Relaxed structures: P63/mmc Ta2AlC(0001) on Cmce Ga(111)

12 cells of Ta2AlC(0001) on 4 of Ga(111), with [11-20] along [10-1]; the film is strained by +3.1% and +2.8% in the plane and −2.3% along its normal. The learned potential PET-MAD placed the film on the substrate, for up to three pairs of terminations. DFT then relaxed up to 6 Å on each side of the interface, with the rest of the substrate held and the rest of the film rigid, and the same atoms of each slab alone.

The interface (24 Al, 24 C, 64 Ga and 48 Ta atoms), relaxed in r2SCAN+rVV10:
160
Lattice="2.2695 5.9058 0 -15.2971 5.9058 0 0 0 38.4" pbc="T T F"
Ga -8.788 4.574 7.697
Ga -4.397 4.574 7.697
Ga -0.005 4.574 7.697
Ga -10.911 10.48 7.697
Ga -5.362 2.124 7.915
Ga -0.971 2.124 7.915
Ga -11.876 8.03 7.915
Ga -7.485 8.03 7.915
Ga -14.106 6.869 8.064
Ga -9.714 6.869 8.064
Ga -5.322 6.869 8.064
Ga -0.931 6.869 8.064
Ga -6.643 4.241 8.821
Ga -2.251 4.241 8.821
Ga -13.156 10.147 8.821
Ga -8.765 10.147 8.821
Ga -2.09 2.044 10.384
Ga -12.996 7.95 10.384
Ga -8.604 7.95 10.384
Ga -4.212 7.95 10.384
Ga -14.11 5.589 10.651
Ga -9.719 5.589 10.651
Ga -5.327 5.59 10.651
Ga -0.935 5.59 10.651
Ga -7.682 4.309 11.259
Ga -3.29 4.309 11.259
Ga 1.102 4.309 11.259
Ga -9.804 10.215 11.259
Ga -4.386 1.872 11.698
Ga 0.005 1.872 11.698
Ga -10.9 7.777 11.698
Ga -6.509 7.777 11.698
Ga -6.303 5.481 13.166
Ga -1.951 5.535 13.163
Ga -11.079 5.713 13.21
Ga -12.739 11.324 13.175
Ga -2.91 3.057 13.575
Ga -7.423 3.165 13.561
Ga -14.046 9.158 13.821
Ga -0.938 1.63 14.179
Ga -3.242 7.648 14.201
Ga -4.27 5.345 14.584
Ga -6.908 7.515 14.629
Ga -0.081 5.53 14.744
Ga -9.616 7.381 14.733
Ga -8.509 9.683 14.822
Ga -13.137 5.195 14.854
Ga -12.222 7.741 14.862
Ga -8.365 5.039 15.07
Ga -4.106 3.118 15.803
Ga -0.338 3.347 15.986
Ga -10.233 8.807 16.947
Ga -0.538 0.772 16.983
Ga -11.911 10.73 17.115
Ga -7.177 4.412 17.223
Ga -4.394 5.246 17.189
Ga -1.029 5.627 17.192
Ga -12.216 6.545 17.186
Ga -9.04 6.609 17.235
Ga -6.274 7.464 17.152
Ga -3.436 7.736 17.166
Ga -13.638 8.75 17.248
Ga -2.321 2.581 17.314
Ga -10.18 4.09 17.255
Ta -3.982 3.188 19.322
Ta -0.778 3.667 19.308
Ta -2.808 6.122 19.307
Ta -14.126 7.059 19.34
Ta -7.905 8.074 19.335
Ta -9.918 10.529 19.284
Ta -9.026 5.117 19.433
Ta -5.948 5.63 19.37
Ta 0.323 6.636 19.358
Ta -11.011 7.588 19.365
Ta -4.816 8.581 19.365
Ta -13.013 10.059 19.456
C -0.527 1.868 20.55
C -2.514 4.305 20.501
C -10.756 5.786 20.546
C -1.392 7.284 20.527
C -5.654 3.823 20.562
C 0.589 4.818 20.571
C -7.623 6.293 20.593
C -4.504 6.772 20.552
C -12.717 8.234 20.573
C -9.601 8.743 20.562
C -6.497 9.213 20.588
C -11.567 11.202 20.597
Ta -2.247 2.526 21.753
Ta 0.866 2.994 21.786
Ta -7.332 4.472 21.797
Ta -4.212 4.97 21.763
Ta -1.115 5.466 21.752
Ta 2.002 5.972 21.789
Ta -12.434 6.439 21.783
Ta -9.325 6.942 21.793
Ta -6.207 7.428 21.793
Ta -3.085 7.918 21.768
Ta -11.291 9.396 21.79
Ta -8.201 9.891 21.776
Al -3.942 3.166 23.963
Al -0.825 3.658 23.963
Al -9.041 5.135 23.963
Al -5.924 5.627 23.963
Al -2.807 6.119 23.963
Al 0.31 6.611 23.963
Al -14.14 7.104 23.963
Al -11.023 7.596 23.963
Al -7.906 8.088 23.963
Al -4.789 8.58 23.963
Al -13.005 10.056 23.963
Al -9.888 10.549 23.963
Ta -2.24 2.51 26.151
Ta 0.876 3.002 26.151
Ta -7.34 4.479 26.151
Ta -4.223 4.971 26.151
Ta -1.106 5.463 26.151
Ta 2.011 5.955 26.151
Ta -12.439 6.447 26.151
Ta -9.322 6.939 26.151
Ta -6.205 7.431 26.151
Ta -3.088 7.924 26.151
Ta -11.304 9.4 26.151
Ta -8.187 9.892 26.151
C -0.539 1.853 27.372
C -5.638 3.821 27.372
C -2.522 4.314 27.372
C 0.595 4.806 27.372
C -10.737 5.79 27.372
C -7.62 6.282 27.372
C -4.504 6.774 27.372
C -1.387 7.266 27.372
C -12.719 8.251 27.372
C -9.603 8.743 27.372
C -6.486 9.235 27.372
C -11.585 11.204 27.372
Ta -3.939 3.166 28.586
Ta -0.822 3.658 28.586
Ta -9.038 5.134 28.586
Ta -5.921 5.626 28.586
Ta -2.804 6.119 28.586
Ta 0.313 6.611 28.586
Ta -14.137 7.103 28.586
Ta -11.02 7.595 28.586
Ta -7.903 8.087 28.586
Ta -4.786 8.579 28.586
Ta -13.002 10.056 28.586
Ta -9.885 10.548 28.586
Al -2.237 2.507 30.767
Al 0.88 2.999 30.767
Al -7.336 4.476 30.767
Al -4.219 4.968 30.767
Al -1.102 5.46 30.767
Al 2.014 5.952 30.767
Al -12.435 6.444 30.767
Al -9.318 6.937 30.767
Al -6.202 7.429 30.767
Al -3.085 7.921 30.767
Al -11.301 9.397 30.767
Al -8.184 9.89 30.767

The strained slab of P63/mmc Ta2AlC(0001) alone (24 Al, 24 C and 48 Ta atoms), relaxed in r2SCAN+rVV10:
96
Lattice="2.2695 5.9058 0 -15.2971 5.9058 0 0 0 25.6" pbc="T T F"
Ta -3.909 3.131 7.128
Ta -0.792 3.624 7.128
Ta -9.008 5.1 7.128
Ta -5.891 5.592 7.128
Ta -2.774 6.084 7.128
Ta 0.343 6.576 7.128
Ta -14.107 7.068 7.128
Ta -10.99 7.561 7.128
Ta -7.873 8.053 7.128
Ta -4.756 8.545 7.128
Ta -12.972 10.021 7.128
Ta -9.855 10.514 7.128
C -0.511 1.82 8.267
C -5.61 3.789 8.267
C -2.494 4.281 8.267
C 0.623 4.773 8.267
C -10.71 5.757 8.267
C -7.593 6.249 8.267
C -4.476 6.742 8.267
C -1.359 7.234 8.267
C -12.692 8.218 8.267
C -9.575 8.71 8.267
C -6.458 9.202 8.267
C -11.557 11.171 8.267
Ta -2.212 2.477 9.504
Ta 0.904 2.969 9.504
Ta -7.311 4.446 9.504
Ta -4.194 4.938 9.504
Ta -1.078 5.43 9.504
Ta 2.039 5.922 9.504
Ta -12.41 6.414 9.504
Ta -9.294 6.906 9.504
Ta -6.177 7.399 9.504
Ta -3.06 7.891 9.504
Ta -11.276 9.367 9.504
Ta -8.159 9.859 9.504
Al -3.913 3.133 11.7
Al -0.796 3.625 11.7
Al -9.012 5.102 11.7
Al -5.895 5.594 11.7
Al -2.778 6.086 11.7
Al 0.339 6.578 11.7
Al -14.111 7.071 11.7
Al -10.994 7.563 11.7
Al -7.877 8.055 11.7
Al -4.76 8.547 11.7
Al -12.976 10.023 11.7
Al -9.859 10.515 11.7
Ta -2.212 2.477 13.888
Ta 0.905 2.969 13.888
Ta -7.311 4.446 13.888
Ta -4.194 4.938 13.888
Ta -1.077 5.43 13.888
Ta 2.04 5.922 13.888
Ta -12.41 6.414 13.888
Ta -9.293 6.906 13.888
Ta -6.176 7.398 13.888
Ta -3.059 7.891 13.888
Ta -11.275 9.367 13.888
Ta -8.158 9.859 13.888
C -0.51 1.82 15.109
C -5.609 3.788 15.109
C -2.493 4.28 15.109
C 0.624 4.773 15.109
C -10.708 5.757 15.109
C -7.591 6.249 15.109
C -4.475 6.741 15.109
C -1.358 7.233 15.109
C -12.69 8.218 15.109
C -9.574 8.71 15.109
C -6.457 9.202 15.109
C -11.556 11.171 15.109
Ta -3.91 3.133 16.323
Ta -0.793 3.625 16.323
Ta -9.009 5.101 16.323
Ta -5.892 5.593 16.323
Ta -2.775 6.086 16.323
Ta 0.342 6.578 16.323
Ta -14.108 7.07 16.323
Ta -10.991 7.562 16.323
Ta -7.874 8.054 16.323
Ta -4.757 8.546 16.323
Ta -12.973 10.023 16.323
Ta -9.856 10.515 16.323
Al -2.208 2.474 18.504
Al 0.909 2.966 18.504
Al -7.307 4.443 18.504
Al -4.19 4.935 18.504
Al -1.074 5.427 18.504
Al 2.043 5.919 18.504
Al -12.406 6.412 18.504
Al -9.289 6.904 18.504
Al -6.173 7.396 18.504
Al -3.056 7.888 18.504
Al -11.272 9.364 18.504
Al -8.155 9.857 18.504
